Relaxed structures: Pnma YScO3(001) on Pbam PbZrO3(100)

2 cells of YScO3(001) on 1 of PbZrO3(100), with [010] along [001]; the film is strained by +3.9% and +3.3% in the plane and −2.7% along its normal. The learned potential PET-MAD placed the film on the substrate, for up to three pairs of terminations. DFT then relaxed up to 6 Å on each side of the interface, with the rest of the substrate held and the rest of the film rigid, and the same atoms of each slab alone.

The strained slab of Pnma YScO3(001) alone (84 O, 28 Sc and 28 Y atoms), relaxed in r2SCAN+rVV10:
140
Lattice="8.193 0 0 0 11.8044 0 0 0 30.72" pbc="T T F"
O 2.332 5.55 6.743
O 5.918 5.551 6.744
O 2.293 11.393 6.749
O 5.948 11.39 6.751
O 0.026 7.286 7.02
O 0.024 1.169 7.309
Y 0.024 10.748 7.345
Y 4.125 4.461 7.378
Y 4.119 10.326 7.405
Sc 2.038 7.373 7.497
Sc 6.207 7.376 7.5
Sc 2.063 1.446 7.551
Sc 6.178 1.445 7.552
Y 0.021 5.062 7.62
O 4.121 2.106 7.764
O 4.122 8.012 7.829
O 1.48 3.44 8.455
O 6.756 3.441 8.456
O 1.478 9.343 8.469
O 6.766 9.342 8.472
O 1.534 6.469 9.202
O 6.715 6.466 9.201
O 1.812 0.715 9.346
O 6.428 0.714 9.347
O 4.121 5.048 9.43
O 4.12 10.883 9.446
Y 0.024 2.102 9.876
Y 0.028 8.043 9.911
Sc 2.062 4.607 10.113
Sc 6.179 4.608 10.117
Sc 2.058 10.557 10.102
Sc 6.183 10.555 10.105
Y 4.122 1.284 10.246
Y 4.119 7.205 10.265
O 0.024 10.276 10.746
O 0.024 4.299 10.759
O 2.703 2.912 11.13
O 5.538 2.912 11.131
O 2.67 8.777 11.095
O 5.567 8.778 11.097
O 2.648 5.82 11.735
O 5.583 5.821 11.734
O 2.648 11.723 11.735
O 5.583 11.724 11.734
O 0.024 1.371 12.048
O 0.024 7.274 12.048
Y 4.117 4.264 12.591
Y 4.117 10.166 12.591
Sc 2.076 1.713 12.734
Sc 6.171 1.712 12.733
Sc 2.076 7.615 12.734
Sc 6.171 7.615 12.733
Y 0.03 5.065 12.874
Y 0.03 10.967 12.874
O 4.12 2.049 13.418
O 4.12 7.951 13.418
O 1.497 3.504 13.734
O 6.755 3.507 13.734
O 1.497 9.406 13.734
O 6.755 9.409 13.734
O 1.497 0.555 14.37
O 6.754 0.557 14.37
O 1.497 6.457 14.37
O 6.754 6.459 14.37
O 4.12 4.999 14.686
O 4.12 10.901 14.686
Y 0.032 2.115 15.229
Y 0.032 8.017 15.229
Sc 2.073 4.666 15.368
Sc 6.17 4.664 15.37
Sc 2.073 10.569 15.368
Sc 6.17 10.566 15.37
Y 4.118 1.313 15.511
Y 4.118 7.215 15.511
O 0.024 4.324 16.055
O 0.024 10.226 16.055
O 2.646 2.87 16.368
O 5.583 2.871 16.37
O 2.646 8.772 16.368
O 5.583 8.773 16.37
O 2.648 5.82 17.008
O 5.583 5.821 17.007
O 2.648 11.723 17.008
O 5.583 11.724 17.007
O 0.024 1.371 17.32
O 0.024 7.274 17.32
Y 4.117 4.264 17.864
Y 4.117 10.166 17.864
Sc 2.076 1.713 18.007
Sc 6.171 1.712 18.006
Sc 2.076 7.615 18.007
Sc 6.171 7.615 18.006
Y 0.03 5.065 18.147
Y 0.03 10.967 18.147
O 4.12 2.049 18.691
O 4.12 7.951 18.691
O 1.497 3.504 19.007
O 6.755 3.507 19.007
O 1.497 9.406 19.007
O 6.755 9.409 19.007
O 1.456 0.55 19.624
O 6.792 0.551 19.622
O 1.456 6.452 19.624
O 6.792 6.453 19.622
O 4.122 5.008 19.959
O 4.122 10.91 19.959
Y 0.029 2.123 20.494
Y 0.029 8.026 20.494
Sc 2.091 4.704 20.626
Sc 6.154 4.706 20.623
Sc 2.091 10.606 20.626
Sc 6.154 10.608 20.623
Y 4.118 1.309 20.849
Y 4.118 7.211 20.849
O 0.026 4.305 21.287
O 0.026 10.208 21.287
O 2.561 2.853 21.525
O 5.67 2.86 21.526
O 2.561 8.755 21.525
O 5.67 8.763 21.526
O 2.665 5.895 22.247
O 5.58 5.901 22.245
O 2.665 11.797 22.247
O 5.58 11.803 22.245
O 0.025 1.329 22.921
O 0.025 7.231 22.921
Sc 6.135 1.971 23.25
Y 4.126 4.331 23.17
Sc 6.135 7.874 23.25
Y 4.126 10.233 23.17
Sc 2.112 1.971 23.255
Y 0.025 4.882 23.34
Sc 2.112 7.873 23.255
Y 0.025 10.784 23.34
O 4.122 2.109 23.678
O 4.122 8.011 23.678
O 1.834 3.82 23.995
O 6.412 3.819 23.995
O 1.834 9.722 23.995
O 6.412 9.721 23.995

The interface (168 O, 28 Pb, 28 Sc, 28 Y and 28 Zr atoms), relaxed in r2SCAN+rVV10:
280
Lattice="8.193 0 0 0 11.8044 0 0 0 53.76" pbc="T T F"
O 0.007 1.377 6.784
O 4.104 1.502 6.839
Zr 2.041 1.475 7.377
Zr 6.163 1.473 7.377
Pb 8.182 10.057 7.461
Pb 4.089 4.586 7.651
O 2.058 3.02 8.488
O 6.141 3.011 8.497
O 6.246 11.742 8.573
O 1.964 11.758 8.589
O 2.587 5.87 8.78
O 5.597 5.867 8.78
O 1.409 8.964 8.763
O 6.775 8.955 8.764
Pb 4.096 7.162 9.927
Pb 8.192 7.52 9.863
O 4.095 3.99 10.126
O 8.192 4.584 10.121
Zr 2.071 10.354 10.136
Zr 6.12 10.352 10.138
Zr 1.996 4.463 10.165
Zr 6.194 4.461 10.164
O 4.096 9.983 10.257
Pb 8.191 1.55 10.405
Pb 4.093 1.709 10.475
O 0 10.818 10.549
O 1.896 2.721 11.394
O 6.296 2.724 11.398
O 2.292 5.879 11.649
O 5.897 5.881 11.647
O 1.703 8.872 11.665
O 6.491 8.872 11.664
O 2.407 11.7 11.71
O 5.786 11.702 11.706
O 0 1.11 12.785
Pb 0 10.284 12.841
Pb 4.096 10.354 12.798
O 4.096 1.858 12.928
Zr 2.051 7.371 13.029
Zr 6.142 7.371 13.029
Zr 2.051 1.469 13.129
Zr 6.142 1.469 13.129
O 4.096 7.76 13.231
Pb 0 4.382 13.318
Pb 4.096 4.452 13.361
O 0 7.013 13.374
O 1.786 3.086 14.368
O 6.407 3.086 14.368
O 2.232 0 14.549
O 5.961 0 14.549
O 2.439 5.902 14.549
O 5.754 5.902 14.549
O 1.786 8.718 14.731
O 6.407 8.718 14.731
O 0 4.792 15.725
Pb 4.096 7.352 15.738
Pb 0 7.422 15.781
O 4.096 4.045 15.868
Zr 2.051 10.335 15.97
Zr 6.142 10.335 15.97
Zr 2.051 4.433 16.069
Zr 6.142 4.433 16.069
O 4.096 9.947 16.171
Pb 0 1.52 16.258
Pb 4.096 1.45 16.301
O 0 10.694 16.314
O 1.786 2.816 17.308
O 6.407 2.816 17.308
O 2.439 0 17.49
O 5.754 0 17.49
O 2.232 5.902 17.49
O 5.961 5.902 17.49
O 1.786 8.989 17.671
O 6.407 8.989 17.671
O 0 1.11 18.666
Pb 0 10.284 18.721
Pb 4.096 10.354 18.678
O 4.096 1.858 18.808
Zr 2.051 7.371 18.91
Zr 6.142 7.371 18.91
Zr 2.051 1.469 19.01
Zr 6.142 1.469 19.01
O 4.096 7.76 19.111
Pb 0 4.382 19.199
Pb 4.096 4.452 19.241
O 0 7.013 19.254
O 1.786 3.086 20.248
O 6.407 3.086 20.248
O 2.232 0 20.43
O 5.961 0 20.43
O 2.439 5.902 20.43
O 5.754 5.902 20.43
O 1.786 8.718 20.612
O 6.407 8.718 20.612
O 0 4.792 21.606
Pb 4.096 7.352 21.619
O 4.096 4.045 21.748
Pb 0 7.422 21.661
Zr 2.051 10.335 21.85
Zr 6.142 10.335 21.85
Zr 2.051 4.433 21.95
Zr 6.142 4.433 21.95
O 4.096 9.947 22.052
Pb 4.088 1.357 22.158
Pb 0.005 1.477 22.231
O 0.001 10.584 22.225
O 2.375 0.106 23.273
O 5.808 0.104 23.267
O 1.654 2.949 23.345
O 6.538 2.942 23.334
O 2.323 5.941 23.323
O 5.862 5.933 23.322
O 1.944 9.086 23.627
O 6.257 9.077 23.609
O 8.192 0.947 24.5
Pb 4.09 10.103 24.502
Pb 0.005 10.249 24.584
O 4.089 1.827 24.716
O 0.003 7.225 24.848
Zr 1.997 7.322 24.816
Zr 6.202 7.326 24.802
Zr 2.079 1.411 24.926
Zr 6.099 1.413 24.903
O 4.096 7.809 24.947
Pb 0 4.228 24.961
Pb 4.107 4.596 24.982
O 1.394 2.862 26.201
O 6.742 2.886 26.172
O 2.587 5.884 26.181
O 5.611 5.89 26.175
O 6.159 0.026 26.4
O 2.087 11.797 26.391
O 6.198 8.716 26.506
O 2.012 8.708 26.565
Pb 4.103 7.148 27.261
Pb 8.13 1.974 27.604
Zr 6.203 10.249 27.615
Zr 2.032 10.261 27.658
O 4.135 10.434 28.213
O 0.016 10.79 28.163
O 6.833 3.483 29.624
O 6.37 9.405 29.613
O 1.972 3.483 29.68
O 1.904 9.543 29.711
O 4.294 1.903 30.121
Y 0.282 4.688 30.374
O 4.154 7.859 30.432
Y 4.21 10.133 30.351
Y 8.126 10.676 30.397
Sc 2.252 1.665 30.541
Sc 6.304 1.774 30.473
Y 4.061 4.082 30.518
Sc 6.203 7.536 30.553
Sc 2.122 7.649 30.56
O 0.08 7.023 30.783
O 0.187 1.125 30.966
O 5.861 11.507 31.336
O 2.604 5.637 31.37
O 5.61 5.625 31.381
O 2.822 11.614 31.473
O 5.919 2.573 32.24
O 2.776 2.679 32.186
O 2.359 8.392 32.336
O 6.013 8.371 32.307
O 0.138 4.099 32.426
O 0.11 10.028 32.465
Y 4.308 1.089 32.887
Y 4.17 7.028 32.858
Sc 2.162 4.485 33.13
Sc 6.255 4.505 33.069
Sc 6.253 10.337 33.092
Sc 2.141 10.395 33.083
Y 0.047 1.909 33.216
Y 0.113 7.838 33.22
O 4.207 4.829 33.718
O 4.221 10.649 33.696
O 1.518 0.328 34.091
O 6.795 0.336 34.072
O 1.547 6.21 34.113
O 6.878 6.202 34.1
O 1.567 3.303 34.711
O 6.825 3.304 34.712
O 1.567 9.205 34.711
O 6.825 9.206 34.712
O 4.201 1.851 35.025
O 4.201 7.753 35.025
Y 0.101 4.861 35.568
Y 0.101 10.763 35.568
Sc 2.155 1.51 35.71
Sc 6.253 1.509 35.711
Sc 2.155 7.412 35.71
Sc 6.253 7.412 35.711
Y 4.207 4.059 35.851
Y 4.207 9.961 35.851
O 0.104 1.173 36.395
O 0.104 7.075 36.395
O 2.739 5.617 36.711
O 5.674 5.62 36.71
O 2.739 11.519 36.711
O 5.674 11.522 36.71
O 2.738 2.665 37.346
O 5.674 2.667 37.347
O 2.738 8.567 37.346
O 5.674 8.569 37.347
O 0.104 4.125 37.663
O 0.104 10.028 37.663
Y 4.209 1.107 38.206
Y 4.209 7.009 38.206
Sc 2.154 4.46 38.347
Sc 6.25 4.458 38.345
Sc 2.154 10.362 38.347
Sc 6.25 10.36 38.345
Y 0.102 1.909 38.487
Y 0.102 7.811 38.487
O 4.201 4.8 39.032
O 4.201 10.702 39.032
O 1.567 0.351 39.347
O 6.823 0.352 39.345
O 1.567 6.253 39.347
O 6.823 6.255 39.345
O 1.567 3.303 39.984
O 6.825 3.304 39.985
O 1.567 9.205 39.984
O 6.825 9.206 39.985
O 4.201 1.851 40.297
O 4.201 7.753 40.297
Y 0.101 4.861 40.841
Y 0.101 10.763 40.841
Sc 2.155 1.51 40.983
Sc 6.253 1.509 40.984
Sc 2.155 7.412 40.983
Sc 6.253 7.412 40.984
Y 4.207 4.059 41.124
Y 4.207 9.961 41.124
O 0.104 1.173 41.668
O 0.104 7.075 41.668
O 2.739 5.617 41.984
O 5.674 5.62 41.983
O 2.739 11.519 41.984
O 5.674 11.522 41.983
O 2.776 2.671 42.599
O 5.633 2.672 42.601
O 2.776 8.573 42.599
O 5.633 8.574 42.601
O 0.106 4.117 42.935
O 0.106 10.019 42.935
Y 4.206 1.098 43.471
Y 4.206 7.001 43.471
Sc 2.138 4.418 43.6
Sc 6.268 4.42 43.603
Sc 2.138 10.321 43.6
Sc 6.268 10.322 43.603
Y 0.102 1.913 43.826
Y 0.102 7.815 43.826
O 4.203 4.819 44.264
O 4.203 10.721 44.264
O 1.655 0.362 44.503
O 6.738 0.369 44.502
O 1.655 6.264 44.503
O 6.738 6.271 44.502
O 1.564 3.223 45.222
O 6.842 3.229 45.224
O 1.564 9.125 45.222
O 6.842 9.132 45.224
O 4.202 1.893 45.898
O 4.202 7.795 45.898
Y 0.11 4.793 46.147
Y 0.11 10.695 46.147
Sc 2.119 1.25 46.227
Sc 6.289 1.251 46.232
Sc 2.119 7.153 46.227
Sc 6.289 7.153 46.232
Y 4.202 4.242 46.317
Y 4.202 10.144 46.317
O 0.106 1.113 46.655
O 0.106 7.015 46.655
O 2.396 5.305 46.972
O 6.011 5.304 46.972
O 2.396 11.207 46.972
O 6.011 11.207 46.972
